Relaxed structures from a DFT study of a Si dangling bond (backed by three Si, a model of the Pb1 centre) near the interface of SiO2 on Si(001) (model 2)

They can include metastable forms and reference structures, such as a clean host or a free molecule. Learned potentials proposed many of the starting structures, and made any amorphous part.

A periodic cell (H11O168Si334, charge -1), relaxed in HSE06:
513
Lattice="12.1738 12.1738 0 -12.1738 12.1738 0 0.0833 -0.0539 29.9199" pbc="T T T"
H -0.084 8.159 0.075
Si -3.129 6.936 0.24
Si -3.034 19.132 0.27
Si -5.143 10.742 0.561
Si 7.039 10.739 0.557
Si 4.102 5.248 0.691
O -4.343 7.915 0.701
O 7.882 7.936 0.681
Si 4.111 17.422 0.694
Si -11.253 12.562 0.838
Si 0.932 12.585 0.845
Si -0.844 19.949 0.856
O -3.574 5.561 0.962
O -3.578 17.749 0.952
Si -2.12 3.001 1.122
O 3.874 6.796 1.092
Si -1.033 7.746 1.121
Si -2.109 15.197 1.115
O 3.906 18.971 1.093
Si 0.012 4.094 1.248
O -10.116 11.435 1.167
O 2.04 11.43 1.179
H -8.646 13.398 1.168
H 3.529 13.397 1.17
Si -1.264 11.643 1.292
Si 10.92 11.592 1.303
Si -7.259 13.927 1.251
Si 4.916 13.924 1.251
Si 0.011 16.31 1.265
O 2.984 9.099 1.913
O 3.013 21.279 1.901
Si -4.87 8.838 1.968
Si 7.355 8.834 1.952
Si -6.023 12.219 2.236
Si 6.156 12.215 2.228
Si 1.126 2.326 2.309
Si -3.438 4.582 2.267
Si 1.119 14.525 2.307
Si -3.429 16.781 2.253
Si 3.55 7.654 2.44
Si -7.431 15.931 2.39
Si 4.741 15.926 2.39
Si -0.193 18.333 2.43
Si 3.528 19.82 2.434
Si -1.153 21.701 2.396
Si -0.127 6.066 2.49
Si -1.185 9.65 2.49
Si -9.668 10.554 2.468
Si 2.514 10.562 2.479
Si -2.251 13.332 2.501
Si 9.927 13.298 2.491
Si -6.597 7.999 3.529
Si 5.606 8.007 3.514
Si -5.427 16.446 3.548
Si -3.148 9.187 3.639
Si 9.076 9.186 3.611
Si -7.826 11.49 3.626
Si 4.359 11.493 3.628
Si 6.737 16.439 3.559
Si 2.954 2.999 3.685
Si 1.796 6.675 3.719
Si -4.241 12.835 3.651
Si 7.936 12.823 3.651
Si 2.95 15.175 3.687
Si 1.752 18.844 3.681
Si -1.902 5.456 3.847
Si 0.634 10.217 3.847
Si -1.884 17.635 3.836
Si 0.605 22.367 3.799
Si -0.532 1.805 3.884
Si -0.526 13.989 3.892
Si -6.047 6.122 4.909
Si 6.133 6.126 4.902
Si -7.238 9.714 5.032
Si 4.944 9.709 5.025
Si -3.684 10.994 5.031
Si 8.495 10.973 5.017
Si -8.497 13.334 4.981
Si 3.677 13.336 4.98
Si 7.31 14.64 5
Si -4.867 14.651 5.002
Si 2.376 17.02 5.038
Si -2.532 19.524 5.043
Si 2.391 4.831 5.057
Si -2.54 7.35 5.059
Si 0.046 12.105 5.137
Si 0.043 24.255 5.111
Si -1.203 3.647 5.169
Si 1.221 8.424 5.183
Si -1.21 15.829 5.171
Si 1.22 20.598 5.159
Si 4.294 5.476 6.308
Si 4.278 17.648 6.303
Si -4.323 6.699 6.414
Si -0.676 7.883 6.442
Si -9.079 9.088 6.402
Si 3.107 9.091 6.408
Si -5.472 10.358 6.414
Si 6.708 10.358 6.41
Si -1.838 11.536 6.412
Si 10.334 11.53 6.399
Si -10.29 12.724 6.406
Si 1.895 12.734 6.421
Si -6.688 14 6.354
Si 5.486 13.998 6.355
Si -3.063 15.199 6.436
Si 9.111 15.2 6.433
Si -4.312 18.879 6.404
Si -0.672 20.056 6.429
Si 0.617 4.264 6.491
Si 0.616 16.441 6.486
Si 3.681 7.266 7.745
Si -6.08 12.184 7.742
Si 6.093 12.181 7.74
Si -7.292 15.83 7.715
Si 4.877 15.831 7.711
Si 3.676 19.441 7.741
Si 1.25 2.386 7.764
Si -3.675 4.867 7.767
Si -0.032 6.083 7.82
Si -4.898 8.527 7.772
Si 7.278 8.526 7.768
Si -1.237 9.725 7.785
Si -9.694 10.915 7.769
Si 2.483 10.916 7.774
Si -2.439 13.361 7.768
Si 9.741 13.356 7.758
Si 1.251 14.57 7.768
Si -3.674 17.046 7.762
Si -0.03 18.261 7.814
Si -1.235 21.896 7.776
Si -0.589 1.771 9.112
Si 3.067 3.03 9.108
Si 1.834 6.711 9.118
Si -6.714 7.912 9.129
Si 5.464 7.913 9.13
Si -3.067 9.115 9.125
Si 9.109 9.115 9.119
Si 0.622 10.329 9.112
Si -7.886 11.568 9.115
Si 4.291 11.569 9.12
Si -4.254 12.751 9.113
Si 7.922 12.752 9.106
Si -0.588 13.947 9.113
Si 3.068 15.207 9.113
Si -5.485 16.42 9.121
Si 6.683 16.419 9.121
Si -1.854 17.632 9.148
Si 1.832 18.884 9.117
Si 0.619 22.502 9.109
Si -1.856 5.455 9.154
Si 2.442 4.868 10.447
Si 2.443 17.044 10.449
Si -1.229 3.592 10.455
Si -6.076 6.095 10.469
Si 6.099 6.095 10.47
Si -2.448 7.312 10.486
Si 1.226 8.531 10.501
Si -7.306 9.754 10.482
Si 4.869 9.753 10.484
Si -3.649 10.94 10.488
Si 8.527 10.94 10.482
Si 0.021 12.13 10.504
Si -8.506 13.373 10.486
Si 3.667 13.374 10.488
Si -4.886 14.559 10.459
Si 7.288 14.557 10.456
Si -1.229 15.769 10.454
Si -2.448 19.487 10.482
Si 1.226 20.706 10.498
Si 0.021 24.302 10.503
Si 0.601 4.246 11.775
Si 4.273 5.477 11.806
Si -4.265 6.725 11.844
Si -0.629 7.935 11.845
Si -5.482 10.364 11.833
Si 6.696 10.365 11.831
Si -3.055 15.128 11.801
Si 9.117 15.127 11.8
Si 0.601 16.42 11.775
Si 4.274 17.652 11.807
Si -4.263 18.9 11.843
Si -0.629 20.109 11.843
Si -9.131 9.185 11.856
Si 3.044 9.185 11.858
Si -1.81 11.497 11.862
Si 10.364 11.497 11.86
Si -10.315 12.735 11.864
Si 1.858 12.736 11.866
Si -6.688 13.96 11.857
Si 5.486 13.959 11.858
Si 1.247 2.438 13.123
Si -3.672 4.816 13.075
Si -0.051 6.065 13.115
Si 3.688 7.332 13.126
Si 1.246 14.613 13.124
Si -3.672 16.991 13.075
Si -0.051 18.239 13.114
Si 3.689 19.507 13.126
Si -4.824 8.598 13.205
Si 7.351 8.599 13.204
Si -2.463 13.304 13.196
Si 9.711 13.303 13.195
Si -7.269 15.827 13.16
Si 4.906 15.827 13.16
Si -1.191 9.719 13.312
Si -9.743 10.941 13.336
Si 2.43 10.942 13.338
Si -6.141 12.121 13.253
Si 6.033 12.121 13.253
Si -1.192 21.892 13.31
Si -0.577 1.79 14.431
Si -1.902 5.416 14.445
Si 1.801 6.737 14.359
Si -0.577 13.964 14.432
Si -1.901 17.59 14.445
Si 1.801 18.91 14.357
Si 3.082 3.034 14.477
Si -6.657 7.957 14.494
Si 5.518 7.958 14.492
Si 3.082 15.208 14.477
Si -5.429 16.432 14.51
Si 6.745 16.431 14.511
Si -4.302 12.684 14.582
Si 7.872 12.684 14.582
Si -3.04 9.163 14.686
Si 9.134 9.163 14.685
Si -7.909 11.495 14.738
Si 4.266 11.496 14.738
Si 0.602 10.344 14.755
Si 0.602 22.517 14.752
Si 2.545 4.979 15.662
Si 2.544 17.153 15.662
Si -1.204 3.59 15.76
Si -5.815 6.199 15.786
Si -2.772 7.107 15.84
Si -4.774 14.607 15.835
Si 7.401 14.606 15.834
Si -1.204 15.766 15.76
Si -5.815 18.373 15.785
Si -2.772 19.281 15.839
Si -8.512 13.457 15.94
Si 3.662 13.457 15.94
Si -0.022 0.145 15.997
Si 1.159 8.342 15.955
Si -0.022 12.319 15.999
Si 1.159 20.516 15.952
Si -7.315 9.563 16.101
Si 4.86 9.563 16.1
Si -3.686 10.98 16.14
Si 8.488 10.979 16.139
O -4.303 6.651 16.406
O -4.303 18.825 16.405
Si 0.613 4.481 16.919
Si 0.612 16.656 16.921
Si 4.229 6.031 16.99
Si 4.228 18.205 16.99
Si -0.691 7.28 17.1
Si -0.691 19.456 17.098
Si -2.069 12.445 17.225
Si 10.105 12.442 17.222
Si -6.614 14.158 17.174
Si 5.56 14.159 17.174
Si -2.826 14.769 17.167
Si 9.349 14.766 17.167
Si 3.211 8.211 17.268
Si -10.384 13.099 17.326
Si 1.79 13.1 17.326
Si 3.209 20.385 17.267
Si -5.429 9.963 17.529
Si 6.744 9.963 17.529
O -0.058 5.846 17.56
O -0.058 18.022 17.561
O -6.857 15.513 18.039
O 5.319 15.514 18.038
H -10.015 11.976 18.222
H 2.159 11.978 18.223
O -6.174 13.023 18.239
O 6.001 13.024 18.239
Si 1.465 3.016 18.491
O -0.846 8.059 18.507
Si 1.465 15.191 18.491
O -0.845 20.24 18.502
O -3.051 3.352 18.629
O -3.052 15.531 18.628
Si 4.277 4.408 18.663
Si 4.278 16.583 18.662
O 2.997 8.491 18.878
O 2.991 20.663 18.877
O 2.9 3.616 18.997
Si -6.157 11.612 19.008
Si 6.017 11.613 19.007
O 2.902 15.789 18.996
O -2.232 10.16 19.148
O 9.94 10.161 19.152
Si -4.89 8.406 19.342
Si 7.285 8.405 19.341
O -3.339 7.863 19.418
Si -1.673 11.657 19.383
Si 10.502 11.658 19.381
O -3.338 20.036 19.413
O -5.913 7.138 19.493
O 6.262 7.137 19.494
Si -1.92 8.638 19.536
Si -1.92 20.812 19.534
O -7.638 11.368 19.625
O 4.536 11.37 19.624
O 0.499 2.964 19.79
O -0.107 11.703 19.845
O 0.504 15.137 19.792
O -0.106 23.88 19.842
O 4.886 4.942 20.061
O 4.886 17.117 20.06
O -5.107 11.703 20.241
O 7.067 11.705 20.24
Si -3.263 15.378 20.23
Si 8.91 15.378 20.232
Si 2.943 8.31 20.487
O -4.269 14.151 20.506
O 7.903 14.153 20.513
Si 2.938 20.483 20.486
Si 5.391 6.36 20.638
H -5.109 9.227 20.554
H 7.067 9.226 20.553
O -2.527 12.232 20.634
O 9.649 12.24 20.629
Si 5.388 18.536 20.636
O -9.84 12.194 20.796
O 2.332 12.189 20.798
O -1.843 2.887 20.925
O 1.449 7.894 20.942
O -1.842 15.054 20.918
O 1.446 20.063 20.943
O -3.916 4.493 20.97
O 4.079 7.256 20.985
O -1.187 8.648 20.963
Si -8.52 11.259 20.969
Si 3.656 11.26 20.969
Si -4.049 12.636 21.015
Si 8.126 12.636 21.015
O -3.912 16.665 20.974
O 4.077 19.432 20.983
O -1.189 20.817 20.961
Si -0.264 2.769 21.188
O -8.938 9.724 21.185
O 3.244 9.723 21.188
Si -11.417 12.113 21.164
Si 0.755 12.112 21.167
Si -0.263 14.941 21.189
Si 0.032 7.905 21.723
Si 0.028 20.076 21.726
O 0.189 1.327 21.753
O -0.454 6.373 21.825
O 0.189 13.5 21.755
O -0.459 18.546 21.831
O -5.854 5.986 21.914
O -5.852 18.157 21.915
O -7.632 11.691 22.236
O 4.544 11.698 22.234
O 0.114 3.856 22.301
O 0.631 10.99 22.292
O 0.109 16.028 22.302
Si -4.819 16.956 22.301
Si 7.351 16.958 22.297
O 0.634 23.163 22.285
H -4.229 12.5 22.461
H 7.949 12.494 22.461
O -5.576 15.588 22.746
O 6.595 15.592 22.747
Si -0.167 5.286 22.97
Si -0.172 17.457 22.975
O 0.124 8.64 23.171
O 0.12 20.817 23.17
O -3.917 5.223 23.571
Si 0.051 10.213 23.564
O -3.919 17.392 23.578
Si 0.049 22.391 23.559
O 1.148 5.779 23.742
O -7.183 13.732 23.726
O 4.992 13.732 23.734
O 1.143 17.946 23.745
O -1.459 10.742 23.812
O 10.714 10.755 23.796
Si -7.565 12.172 23.771
Si 4.612 12.171 23.771
O -1.363 5.303 24.035
O -1.368 17.47 24.04
Si -6.059 14.816 24.087
Si 6.114 14.82 24.089
O -9.011 11.927 24.446
O 3.164 11.92 24.443
Si -2.757 4.798 24.627
O -6.449 11.384 24.615
O 5.726 11.377 24.611
Si -2.76 16.97 24.639
O -2.63 3.188 24.753
O -3.963 10.625 24.789
O 8.214 10.635 24.789
O -4.846 14.043 24.843
O 7.33 14.05 24.844
O -2.633 15.357 24.761
O 0.982 10.5 24.859
O 0.98 22.681 24.853
O 3.234 5.245 25.037
O 5.62 6.346 24.976
O -5.848 8.871 24.976
O 6.34 8.867 24.98
Si -2.448 11.095 25.042
Si 9.732 11.102 25.035
O 3.221 17.407 25.042
O 5.6 18.525 24.97
O -6.718 15.912 25.058
O 5.458 15.917 25.06
Si 1.65 5.408 25.216
O -2.523 12.711 25.229
O 9.655 12.72 25.224
Si 1.64 17.6 25.229
Si -5.445 10.384 25.363
Si 6.735 10.383 25.363
Si 4.743 5.097 25.508
Si -9.787 10.991 25.502
Si 2.391 10.986 25.502
Si -3.345 14.091 25.462
Si 8.833 14.097 25.458
Si 4.731 17.27 25.507
O 0.983 3.981 25.637
O 0.962 16.185 25.677
Si -6.143 7.596 25.904
Si 6.052 7.592 25.91
O -8.869 9.724 25.904
O 3.307 9.716 25.901
O -2.999 5.475 26.079
O -3.001 17.644 26.089
O 1.263 6.622 26.217
O -1.867 10.188 26.243
O 1.274 18.841 26.198
O -1.847 22.372 26.226
O 2.906 14.638 26.548
O -9.266 14.635 26.59
Si 1.376 2.917 26.802
O -4.823 7.237 26.761
O 0.45 13.739 26.849
Si 1.379 15.092 26.806
O -4.81 19.412 26.773
O 0.446 1.57 26.855
O -7.345 7.906 26.933
O 4.838 7.9 26.929
O -10.044 11.77 26.887
O 2.137 11.763 26.889
O -5.511 10.548 26.989
O 6.662 10.55 26.987
O -3.405 14.381 27.044
O 8.776 14.398 27.039
O 4.738 5.139 27.121
O 4.737 17.319 27.121
H -8.557 14.816 27.213
H 3.616 14.792 27.177
Si -3.917 6.018 27.299
Si -8.457 9.003 27.303
Si 3.728 8.997 27.297
Si -3.897 18.198 27.326
O -0.158 8.511 27.515
O -0.164 20.691 27.497
Si 1.085 7.436 27.607
Si -1.049 9.881 27.591
Si 1.078 19.622 27.614
Si -1.053 22.056 27.59
Si -11.282 12.409 27.696
Si 0.898 12.409 27.692
O -4.874 16.974 27.78
O 7.295 16.97 27.772
O 2.42 8.299 27.937
O -0.171 11.214 27.863
O 2.413 20.488 27.948
O -0.175 23.391 27.869
O -6.752 15.081 28.109
O 5.411 15.077 28.1
O 1.141 3.709 28.172
O 1.179 15.829 28.209
Si -6.405 16.672 28.17
Si 5.761 16.666 28.166
O -7.749 10.045 28.332
O 4.426 10.039 28.331
O -6.676 12.46 28.295
O 5.492 12.456 28.296
Si -6.341 10.863 28.375
Si 5.837 10.86 28.378
O -2.888 12.327 28.537
O 9.293 12.352 28.544
O -3.049 6.577 28.551
Si -3.301 13.892 28.565
Si 8.869 13.908 28.562
O -3.027 18.743 28.565
O 0.942 18.425 28.703
O -2.202 21.989 28.745
O 0.914 6.289 28.753
O -2.167 9.793 28.781
Si -6.317 13.839 29.068
Si 5.849 13.838 29.064
O -10.907 12.908 29.191
O 1.272 12.897 29.191
Si 1.298 4.8 29.33
O -4.725 13.983 29.313
O 7.44 14 29.302
Si 1.307 16.962 29.334
O -2.325 2.679 29.43
O -2.309 14.822 29.429
Si -2.778 11.093 29.616
Si 9.4 11.103 29.61
O -6.706 17.294 29.619
O 5.481 17.284 29.62
O 2.859 4.736 29.799
O 2.871 16.907 29.811
